Relaxed crystal structures

Al2SeS2 (Cc), relaxed in r2SCAN+rVV10:
{"group": "Cc", "cell": {"a": 11.299, "b": 6.583, "c": 7.161, "beta": 121.5}, "sites": [["Al", "4a", 0.125, 0.1039, 0.375], ["Al", "4a", 0.4621, 0.0615, 0.3779], ["Se", "4a", -0.0142, 0.0834, -0.0184], ["S", "4a", 0.3272, 0.0735, 0.0005], ["S", "4a", 0.6616, 0.0892, 0.008]]}
